Relaxed surfaces of AsCl5 (P4/nmm)

Miller indices refer to the conventional cell with roughly a = 8.1 Å, c = 5.0 Å. A slab's termination, or an adsorbate's site, needn't be the most stable one. Unless it was free, the lattice is the bulk crystal's, which may come from another functional.

A (210) slab (8 As and 40 Cl atoms), relaxed in r2SCAN+rVV10 with the first 16 atoms held:
48
Lattice="5.0706 0 0 0 18.507 0 0 0 28.3906" pbc="T T F"
Cl 1.218 11.252 11.714
Cl 1.218 4.922 12.197
Cl 3.852 13.585 12.492
Cl 3.852 7.255 12.975
Cl 2.92 2.776 13.27
As 0 12.03 13.27
Cl 3.852 16.804 13.565
Cl 3.852 10.474 14.048
Cl 1.218 0.63 14.343
Cl 1.218 12.807 14.826
Cl 2.151 8.328 15.121
As 0 17.582 15.121
Cl 1.218 3.849 15.416
Cl 1.218 16.026 15.898
Cl 3.852 6.182 16.193
Cl 3.852 18.359 16.676
Cl 1.883 15.463 6.657
As 0.498 13.905 7.332
Cl 0.67 0.106 7.987
Cl 2.021 12.507 8.121
Cl 1.751 4.506 8.3
Cl 4.931 10.515 8.396
Cl 3.392 9.237 8.616
Cl 3.251 2.594 8.836
Cl 4.898 14.767 9.18
As 4.524 0.942 9.544
Cl 3.716 5.677 9.892
Cl 3.455 17.788 10.355
Cl 1.126 7.992 10.59
Cl 0.773 1.602 11.071
As 5.013 6.415 11.405
Cl 2.099 15.644 11.785
Cl 2.972 13.967 16.605
As 0.058 4.689 16.986
Cl 4.297 9.502 17.319
Cl 3.944 3.113 17.8
Cl 1.615 11.823 18.036
Cl 1.355 5.427 18.499
As 0.546 10.162 18.847
Cl 0.173 14.844 19.211
Cl 1.82 8.511 19.555
Cl 1.678 1.867 19.775
Cl 0.139 0.589 19.995
Cl 3.319 6.599 20.091
Cl 3.05 17.105 20.27
Cl 4.4 10.998 20.403
As 4.572 15.707 21.059
Cl 3.187 14.148 21.734

A (201) slab (8 As and 40 Cl atoms), relaxed in r2SCAN+rVV10 with the first 17 atoms held:
48
Lattice="8.2766 0 0 0 13.0899 0 0 0 26.7043" pbc="T T F"
Cl 6.207 10.832 10.736
Cl 2.069 9.009 11.494
Cl 0.33 12.15 11.812
Cl 3.808 12.15 11.812
Cl 2.069 2.047 12.005
As 2.069 0.003 12.582
As 6.207 6.548 12.582
Cl 6.207 4.505 13.159
Cl 4.468 7.492 13.352
Cl 7.947 7.492 13.352
Cl 6.207 10.633 13.67
Cl 6.207 1.67 13.942
Cl 2.069 8.81 14.428
Cl 2.069 12.937 14.7
Cl 0.33 2.988 15.018
Cl 3.808 2.988 15.018
Cl 2.069 5.975 15.211
Cl 3.283 0.685 7.021
Cl 6.911 1.522 7.177
Cl 6.668 6.849 7.193
Cl 2.189 1.953 8.111
Cl 0.059 7.821 8.134
Cl 3.94 8.501 8.673
Cl 1.905 11.119 8.81
Cl 6.226 11.486 8.838
As 7.342 1.578 9.309
As 1.943 9.013 9.313
Cl 8.116 3.632 9.45
Cl 5.32 1.933 10.062
Cl 3.502 4.428 10.174
Cl 6.247 6.69 10.473
Cl 2.353 5.914 10.881
As 6.125 9.818 15.75
As 2.067 3.927 15.779
Cl 6.159 6.399 16.37
Cl 7.863 10.818 16.521
Cl 4.583 11.095 16.532
Cl 6.315 4.52 17.098
Cl 1.959 0.138 17.155
Cl 6.611 1.533 17.53
Cl 2.068 3.864 17.895
Cl 0.4 7.478 18.408
Cl 3.716 7.492 18.389
As 8.084 1.214 19.132
Cl 2.061 10.284 19.058
As 2.061 8.202 19.631
Cl 7.256 12.468 19.954
Cl 7.264 2.672 20.577

A (301) slab (10 As and 50 Cl atoms), relaxed in r2SCAN+rVV10 with the first 24 atoms held:
60
Lattice="8.2766 0 0 0 17.3176 0 0 0 25.9496" pbc="T T F"
Cl 6.207 7.831 10.974
As 6.207 16.827 11.157
Cl 2.069 12.297 11.423
Cl 6.207 3.725 11.471
Cl 4.468 0.58 11.74
Cl 7.947 0.58 11.74
Cl 0.33 9.325 11.787
Cl 3.808 9.325 11.787
Cl 2.069 6.18 12.056
Cl 6.207 14.926 12.103
As 2.069 10.395 12.369
Cl 2.069 2.074 12.553
Cl 6.207 12.285 13.397
As 6.207 3.963 13.581
Cl 2.069 16.751 13.847
Cl 6.207 8.179 13.894
Cl 4.468 5.034 14.163
Cl 7.947 5.034 14.163
Cl 0.33 13.779 14.21
Cl 3.808 13.779 14.21
Cl 6.207 2.062 14.526
Cl 2.069 10.634 14.479
As 2.069 14.849 14.792
Cl 2.069 6.528 14.976
Cl 6.207 8.764 6.379
Cl 0.402 1.266 6.565
Cl 3.736 1.266 6.565
As 2.069 2.521 7.229
Cl 2.069 10.826 7.677
Cl 4.553 13.483 7.856
Cl 7.862 13.483 7.856
As 6.207 12.041 8
Cl 6.207 8.387 8.442
Cl 2.069 15.867 8.422
Cl 2.069 9.002 8.593
Cl 6.207 16.593 9.06
Cl 2.069 1.998 9.333
Cl 0.395 5.255 9.28
Cl 3.743 5.255 9.28
As 2.069 6.495 9.904
Cl 6.207 11.797 10.16
Cl 2.069 15.414 10.36
Cl 6.207 16.263 15.59
Cl 2.069 2.562 15.79
As 6.207 7.863 16.045
Cl 6.207 12.361 16.617
Cl 4.533 9.104 16.67
Cl 7.882 9.104 16.67
Cl 2.069 15.084 16.89
Cl 6.207 5.357 17.356
Cl 2.069 5.972 17.508
Cl 6.207 15.809 17.528
As 2.069 2.318 17.949
Cl 0.415 0.876 18.094
Cl 3.723 0.876 18.094
Cl 6.207 3.533 18.273
As 6.207 11.838 18.721
Cl 4.54 13.093 19.385
Cl 7.875 13.093 19.385
Cl 2.069 5.595 19.571

A (310) slab (10 As and 50 Cl atoms), relaxed in r2SCAN+rVV10 with the first 22 atoms held:
60
Lattice="5.0706 0 0 0 26.1728 0 0 0 27.6492" pbc="T T F"
Cl 1.218 3.585 11.757
Cl 3.852 16.671 11.757
Cl 1.218 9.919 12.175
Cl 3.852 23.006 12.175
Cl 2.92 1.309 12.516
Cl 2.151 14.395 12.516
Cl 3.852 5.785 12.857
Cl 1.218 18.871 12.857
Cl 3.852 12.119 13.275
Cl 1.218 25.206 13.275
As 0 10.469 13.825
As 0 23.556 13.825
Cl 3.852 8.819 14.375
Cl 1.218 21.906 14.375
Cl 1.218 2.067 14.792
Cl 3.852 15.154 14.792
Cl 2.151 6.543 15.133
Cl 2.92 19.63 15.133
Cl 1.218 11.019 15.475
Cl 3.852 24.106 15.475
Cl 3.852 4.267 15.892
Cl 1.218 17.354 15.892
Cl 4.067 12.477 6.825
Cl 5.066 25.359 7.08
Cl 3.198 16.581 7.809
Cl 3.107 1.699 7.971
Cl 1.569 14.728 8.05
As 0.223 13.039 8.49
As 3.891 26.021 8.778
Cl 1.285 11.271 9.02
Cl 2.414 23.812 9.342
Cl 3.965 4.722 9.549
Cl 1.342 17.676 9.578
Cl 1.368 22.049 9.701
Cl 0.371 0.557 10.093
Cl 4.019 13.472 10.134
Cl 2.968 9.07 10.233
Cl 3.956 19.909 10.535
Cl 1.305 6.953 10.666
As 0.067 5.295 11.236
As 0.065 18.251 11.179
As 5.003 2.557 16.413
As 5.005 15.774 16.47
Cl 3.766 0.899 16.983
Cl 1.114 14.116 17.114
Cl 2.103 24.955 17.416
Cl 1.051 20.553 17.516
Cl 4.699 7.295 17.556
Cl 3.702 11.975 17.948
Cl 1.106 3.129 18.1
Cl 3.729 16.349 18.071
Cl 2.657 10.213 18.307
Cl 3.786 22.754 18.63
As 1.179 8.004 18.871
As 4.847 20.985 19.16
Cl 3.501 19.297 19.6
Cl 1.963 6.153 19.678
Cl 1.873 17.443 19.84
Cl 0.005 8.666 20.569
Cl 1.004 21.547 20.824

A (211) slab (8 As and 40 Cl atoms), relaxed in r2SCAN+rVV10 with the first 21 atoms held:
48
Lattice="9.7063 0 0 4.4086 11.9699 0 0 0 28.9063" pbc="T T F"
As 7.053 10.283 12.771
Cl 2.677 4.453 12.919
Cl 4.933 10.377 12.861
Cl 11.705 10.519 12.997
Cl 5.537 2.284 13.251
Cl 7.689 8.33 13.309
Cl 2.888 7.812 13.727
Cl 10.338 1.888 13.786
Cl 8.578 5.623 14.039
Cl 7.899 11.689 14.117
Cl 5.644 5.765 14.176
As 3.524 5.859 14.266
As 9.702 1.436 15.761
Cl 7.582 1.53 15.851
Cl 9.735 7.576 15.909
Cl 4.648 1.673 15.987
Cl 2.888 5.407 16.24
Cl 5.04 11.453 16.299
Cl 9.945 10.936 16.717
Cl 7.689 5.012 16.775
Cl 10.548 2.843 17.107
Cl 6.058 10.999 6.805
Cl 9.699 1.864 7.403
Cl 8.925 10.961 7.489
Cl 9.412 7.356 7.902
Cl 10.903 10.896 7.935
As 1.25 0.473 8.499
Cl 2.694 6.494 9.208
Cl 13.781 11.25 9.456
As 10.575 7.518 9.714
Cl 5.248 1.548 9.908
Cl 1.287 2.276 10.775
Cl 5.736 4.75 10.773
Cl 7.652 10.664 10.752
Cl 8.463 2.544 11.038
Cl 9.606 6.179 11.063
Cl 11.12 9.327 11.225
As 6.308 2.762 11.308
Cl 5.555 8.597 16.613
Cl 12.844 8.803 17.123
As 10.63 8.964 17.266
Cl 11.501 4.964 18.532
As 7.364 4.908 18.93
Cl 5.21 5.062 18.997
Cl 9.761 8.541 19.162
Cl 7.587 2.769 19.285
Cl 8.477 6.15 21.271
Cl 9.113 6.893 23.055

A (001) slab (6 As and 30 Cl atoms), relaxed in r2SCAN+rVV10 with the first 14 atoms held:
36
Lattice="8.2766 0 0 0 8.2766 0 0 0 29.8602" pbc="T T F"
Cl 6.207 6.207 12.011
Cl 2.069 2.069 12.779
Cl 6.207 0.33 13.712
Cl 6.207 3.808 13.712
Cl 0.33 6.207 13.712
Cl 3.808 6.207 13.712
As 6.207 2.069 14.93
As 2.069 6.207 14.93
Cl 4.468 2.069 16.148
Cl 7.947 2.069 16.148
Cl 2.069 4.468 16.148
Cl 2.069 7.947 16.148
Cl 6.207 6.207 17.081
Cl 2.069 2.069 17.85
Cl 6.207 6.207 7.051
Cl 6.207 0.328 8.601
Cl 6.207 3.81 8.601
Cl 0.328 6.207 8.601
Cl 3.81 6.207 8.601
As 6.207 2.069 9.824
As 2.069 6.207 9.824
Cl 4.474 2.069 11.061
Cl 7.94 2.069 11.061
Cl 2.069 4.474 11.061
Cl 2.069 7.94 11.061
Cl 6.207 0.336 18.799
Cl 6.207 3.802 18.799
Cl 0.336 6.207 18.799
Cl 3.802 6.207 18.799
As 6.207 2.069 20.036
As 2.069 6.207 20.036
Cl 4.467 2.069 21.259
Cl 7.948 2.069 21.259
Cl 2.069 4.467 21.259
Cl 2.069 7.948 21.259
Cl 2.069 2.069 22.809

A (111) slab (6 As and 30 Cl atoms), relaxed in r2SCAN+rVV10 with the first 12 atoms held:
36
Lattice="9.7063 0 0 2.6489 9.3379 0 0 0 24.9966" pbc="T T F"
Cl 5.326 1.899 10.772
Cl 3.281 4.606 10.772
Cl 1.52 1.149 12.208
Cl 8.292 1.058 12.383
Cl 3.281 7.689 12.383
As 6.173 0.997 12.498
As 2.644 5.666 12.498
Cl 10.231 5.606 12.614
Cl 8.185 8.313 12.614
Cl 7.297 5.515 12.789
Cl 5.537 2.058 14.224
Cl 3.491 4.765 14.224
Cl 7.985 3.843 6.9
Cl 5.876 6.633 6.9
Cl 4.173 3.154 8.422
Cl 3.314 0.341 8.461
Cl 1.232 3.095 8.461
As 8.821 2.955 8.647
As 5.25 7.679 8.647
Cl 8.154 0.908 8.808
Cl 3.099 7.597 8.808
Cl 10.172 7.688 9.241
Cl 8.194 4.09 10.332
Cl 6.17 6.767 10.332
Cl 10.33 2.574 14.665
Cl 5.296 9.235 14.665
Cl 11.001 8.314 15.756
Cl 10.369 5.756 16.189
Cl 8.367 8.405 16.189
As 9.703 3.709 16.35
As 6.216 8.322 16.35
Cl 7.585 3.569 16.536
Cl 5.503 6.323 16.536
Cl 4.644 3.51 16.575
Cl 2.941 0.031 18.097
Cl 0.832 2.821 18.097

A (101) slab (6 As and 30 Cl atoms), relaxed in r2SCAN+rVV10 with the first 14 atoms held:
36
Lattice="8.2766 0 0 0 9.7063 0 0 0 28.5839" pbc="T T F"
Cl 6.207 4.38 11.264
Cl 6.207 8.186 12.883
Cl 2.069 6.215 12.997
Cl 6.207 1.414 13.081
As 6.207 3.533 13.211
Cl 4.468 4.17 14.25
Cl 7.947 4.17 14.25
Cl 0.33 9.075 14.334
Cl 3.808 9.075 14.334
As 2.069 0.005 15.373
Cl 2.069 2.124 15.503
Cl 6.207 7.029 15.587
Cl 2.069 5.059 15.701
Cl 2.069 8.864 17.32
Cl 6.207 1.848 6.896
Cl 6.207 5.571 8.658
Cl 6.207 8.678 8.723
As 6.207 1.095 8.885
Cl 4.376 1.726 9.832
Cl 8.039 1.726 9.832
Cl 0.321 6.371 9.971
Cl 3.817 6.371 9.971
As 2.069 6.99 11.015
Cl 2.069 9.116 11.119
Cl 2.069 2.447 11.183
Cl 6.207 1.091 17.401
Cl 6.207 4.128 17.465
As 6.207 6.255 17.569
Cl 4.46 6.873 18.613
Cl 7.955 6.873 18.613
Cl 0.238 1.812 18.752
Cl 3.901 1.812 18.752
As 2.069 2.443 19.699
Cl 2.069 4.566 19.861
Cl 2.069 7.674 19.926
Cl 2.069 1.69 21.688

A (221) slab (10 As and 50 Cl atoms), relaxed in r2SCAN+rVV10 with the first 24 atoms held:
60
Lattice="11.7049 0 0 5.8524 11.7087 0 0 0 26.5523" pbc="T T F"
As 8.779 5.858 11.149
As 14.631 5.858 11.149
Cl 10.008 4.188 11.605
Cl 13.401 4.188 11.605
Cl 7.549 9.81 12.009
Cl 15.861 9.81 12.009
Cl 11.705 1.867 12.224
Cl 5.852 2.533 12.608
Cl 4.156 6.299 12.823
Cl 7.549 6.299 12.823
Cl 4.156 0.211 13.227
Cl 7.549 0.211 13.227
As 8.779 10.25 13.683
As 14.631 10.25 13.683
Cl 10.008 8.58 14.139
Cl 13.401 8.58 14.139
Cl 1.696 2.493 14.543
Cl 10.008 2.493 14.543
Cl 11.705 6.259 14.758
Cl 5.852 6.924 15.142
Cl 7.549 10.69 15.357
Cl 15.861 10.69 15.357
Cl 4.156 4.603 15.761
Cl 7.549 4.603 15.761
Cl 3.159 1.788 6.634
Cl 6.576 0.497 7.055
Cl 9.321 2.43 7.487
Cl 5.989 4.585 7.61
Cl 10.861 5.929 7.81
Cl 8.747 8.424 7.755
Cl 10.16 9.816 7.97
Cl 12.184 4.432 8.213
As 8.239 0.815 8.379
As 2.184 2.031 8.557
Cl 1.128 0.144 8.691
Cl 15.433 10.66 8.757
Cl 5.159 8.896 9.249
Cl 7.52 5.362 9.39
Cl 4.152 5.346 9.472
Cl 3.833 1.635 9.903
Cl 7.336 1.658 10.127
Cl 13.414 7.522 10.65
Cl 10.093 7.531 10.914
As 2.931 2.948 16.188
As 8.891 3.049 16.231
Cl 4.159 1.302 16.696
Cl 7.831 1.399 17.037
Cl 11.692 0.171 17.25
Cl 9.594 7.256 17.408
Cl 13.348 7.099 17.481
Cl 10.176 3.694 17.762
Cl 1.847 3.361 17.945
Cl 10.88 9.709 18.321
Cl 6.934 8.909 18.52
Cl 15.088 9.679 18.657
Cl 7.286 5.655 19.21
Cl 11.68 11.334 19.22
As 8.412 7.535 19.25
As 13.918 7.993 19.375
Cl 3.842 6.635 19.923

A (102) slab (10 As and 50 Cl atoms), relaxed in r2SCAN+rVV10 with the first 36 atoms held:
60
Lattice="8.2766 0 0 0 17.3124 0 0 0 30.3714" pbc="T T F"
Cl 6.207 2.298 11.693
Cl 6.207 13.492 11.788
Cl 4.468 9.262 12.108
Cl 7.947 9.262 12.108
As 2.069 4.949 12.156
Cl 6.207 16.284 12.712
Cl 2.069 6.968 12.811
As 6.207 0.992 13.368
Cl 0.33 13.991 13.415
Cl 3.808 13.991 13.415
Cl 2.069 9.761 13.735
Cl 2.069 3.642 13.83
Cl 6.207 11.697 14.118
Cl 6.207 5.579 14.212
Cl 4.468 1.349 14.532
Cl 7.947 1.349 14.532
As 2.069 14.347 14.58
Cl 6.207 8.371 15.136
Cl 2.069 16.367 15.235
Cl 0.33 6.077 15.839
Cl 3.808 6.077 15.839
As 6.207 10.391 15.792
Cl 2.069 1.847 16.159
Cl 2.069 13.041 16.254
Cl 6.207 3.783 16.542
Cl 6.207 14.977 16.636
As 2.069 6.434 17.004
Cl 4.468 10.747 16.957
Cl 7.947 10.747 16.957
Cl 6.207 0.457 17.56
Cl 2.069 8.454 17.659
As 6.207 2.477 18.216
Cl 0.33 15.476 18.263
Cl 3.808 15.476 18.263
Cl 2.069 11.246 18.583
Cl 2.069 5.128 18.678
Cl 6.207 12.249 7.217
Cl 0.234 12.835 8.514
Cl 3.904 12.835 8.514
Cl 6.207 10.311 9.27
Cl 6.207 4.109 9.517
As 2.069 13.113 9.602
Cl 6.207 6.942 10.212
Cl 2.069 15.098 10.397
As 6.207 8.951 10.913
Cl 0.325 4.59 10.986
Cl 3.813 4.59 10.986
Cl 2.069 11.761 11.253
Cl 6.207 12.976 19.118
Cl 4.464 2.835 19.385
Cl 7.951 2.835 19.385
As 2.069 15.787 19.458
Cl 6.207 9.639 19.974
Cl 2.069 0.484 20.16
As 6.207 11.625 20.769
Cl 2.069 3.317 20.854
Cl 2.069 14.426 21.101
Cl 4.373 11.903 21.857
Cl 8.042 11.903 21.857
Cl 2.069 12.488 23.155

A (110) slab (4 As and 20 Cl atoms), relaxed in r2SCAN+rVV10 with the first 10 atoms held:
24
Lattice="5.0706 0 0 0 11.7049 0 0 0 25.5849" pbc="T T F"
Cl 3.852 1.696 11.096
Cl 1.218 4.156 11.096
Cl 1.218 7.549 11.096
Cl 3.852 10.008 11.096
Cl 2.151 0 12.792
Cl 2.92 5.852 12.792
Cl 3.852 1.696 14.489
Cl 1.218 4.156 14.489
Cl 1.218 7.549 14.489
Cl 3.852 10.008 14.489
Cl 3.17 0 7.599
Cl 3.974 4.093 8.585
Cl 3.974 7.612 8.585
Cl 1.399 1.621 8.681
Cl 1.399 10.084 8.681
As 0.079 2.842 9.861
As 0.079 8.863 9.861
As 4.991 3.01 15.723
As 4.991 8.695 15.723
Cl 3.672 4.231 16.904
Cl 3.672 7.474 16.904
Cl 1.097 1.76 17
Cl 1.097 9.945 17
Cl 1.9 5.852 17.986
